Relaxed structures: Zn0.75Mg0.25Se/Hg0.3125Mg0.6875S0.9375Te0.0625 on GaAs(001)

Each layer is strained to the substrate's lattice, and an alloy is one quasirandom cell.

Bulk Hg0.3125Mg0.6875S0.9375Te0.0625, strained in its (001) plane (5 Hg, 11 Mg, 15 S and 1 Te atoms), relaxed in r2SCAN+rVV10:
32
Lattice="7.9917 0 0 0 7.9917 0 0 0 11.8703" pbc="T T T"
Hg 7.968 0.056 0.638
Mg -0.001 3.994 0.705
Hg 3.973 0.009 0.75
Hg 4.013 3.98 0.779
S 1.904 3.877 2.203
S 6.104 3.95 2.247
S 6.015 0.046 2.29
S 1.945 0.083 2.265
Mg 6.226 5.991 3.563
Hg 1.919 5.955 3.688
Mg 1.992 1.999 3.766
Mg 5.996 2.001 3.763
S 0.004 1.988 5.204
S 3.982 2.009 5.199
Te 4.124 6.012 5.269
S 7.911 5.979 5.313
Mg 0.017 0.018 6.671
Mg -0.001 3.949 6.678
Mg 3.984 0.207 6.845
Mg 3.949 3.823 6.819
S 6.044 0.113 8.141
S 6.008 3.861 8.113
S 1.957 0.03 8.194
S 1.944 3.971 8.185
Mg 1.943 2.001 9.639
Mg 1.997 5.995 9.583
Hg 6.007 5.971 9.551
Mg 5.993 1.998 9.668
S 3.97 1.998 10.997
S 7.97 2.117 11.046
S 0.075 5.935 11.098
S 3.944 5.986 11.057

A superlattice of the two layers (9 Hg, 20 Mg, 22 S, 24 Se, 2 Te and 19 Zn atoms), relaxed in r2SCAN:
96
Lattice="7.9917 0 0 0 7.9917 0 0 0 35.2071" pbc="T T T"
Zn 7.96 0.029 0.705
Zn 7.959 3.979 0.713
Zn 3.986 0.146 0.837
Mg 3.992 3.758 0.895
Se 1.941 0.045 2.177
Se 6.02 0.048 2.217
Se 1.879 3.973 2.237
Se 6.084 3.971 2.282
Zn 1.96 6.019 3.571
Zn 6.026 6.02 3.616
Zn 1.916 1.993 3.66
Zn 6.061 1.991 3.695
Se 3.976 6.003 4.939
Se 3.978 2.006 4.984
Se 0.018 6.007 5.076
Se 0.006 1.996 5.174
Zn 0.021 4.033 6.546
Mg 3.978 4.022 6.505
Zn 0.02 7.962 6.542
Mg 3.98 7.983 6.5
Se 1.949 0.004 8.026
Se 1.954 4.003 8.049
Se 6.038 4.061 7.984
Se 6.043 7.949 7.965
Zn 6.025 6.019 9.445
Zn 1.962 1.987 9.461
Mg 6.033 1.997 9.452
Zn 1.967 6.016 9.45
Se 3.996 6.055 10.82
Se 3.946 1.942 10.881
Se 0.002 6 10.909
Se 0.055 2.003 10.98
Mg 3.981 4.017 12.318
Zn 3.975 7.972 12.339
Zn 0.025 4.023 12.359
Zn 0.023 7.973 12.355
Se 5.994 7.983 13.747
Se 1.962 4.03 13.829
Se 6.039 4.022 13.784
Se 2.002 7.974 13.793
Zn 6.005 1.996 15.149
Zn 2.002 1.998 15.188
Zn 6.021 6.015 15.208
Zn 1.978 6.013 15.259
Se 4.018 1.992 16.556
Se 7.985 2.087 16.555
Se 4.015 6.003 16.608
Se 7.98 5.941 16.666
Hg 7.955 0.076 18.218
Hg 3.993 0.015 18.333
Hg 4.031 3.982 18.322
Mg 7.985 3.955 18.27
S 1.912 3.87 19.742
S 1.949 0.09 19.827
S 6.117 3.942 19.818
S 6.023 0.058 19.895
Mg 6.243 5.985 21.121
Hg 1.933 5.951 21.232
Mg 1.986 2.006 21.322
Mg 6.002 2.018 21.349
S 0.012 1.998 22.766
S 3.975 2 22.752
Te 4.135 5.987 22.816
S 7.926 5.986 22.862
Mg 0.014 0.022 24.212
Mg 0.01 3.964 24.216
Mg 3.973 0.187 24.374
Mg 3.964 3.804 24.369
S 6.022 3.851 25.645
S 1.953 0.026 25.728
S 6.034 0.106 25.665
S 1.955 3.971 25.715
Mg 1.986 5.989 27.108
Hg 5.996 5.965 27.07
Mg 1.967 2.005 27.158
Mg 6.009 1.987 27.188
S 3.987 1.989 28.513
S 7.987 2.109 28.549
S 0.068 5.912 28.615
S 3.932 5.98 28.579
Hg 7.976 0.043 29.999
Hg 3.974 0.003 30.143
Mg 7.984 3.971 30.085
Hg 3.997 3.97 30.162
S 1.935 0.086 31.645
S 1.888 3.849 31.589
S 6.1 3.944 31.624
S 6.032 0.043 31.66
Mg 6.226 5.988 32.921
Hg 1.893 5.945 33.047
Mg 6.005 1.996 33.124
Mg 1.961 1.982 33.163
S 3.992 1.932 34.53
S 7.965 2.006 34.603
Te 4.112 6.001 34.608
S 7.902 5.993 34.685
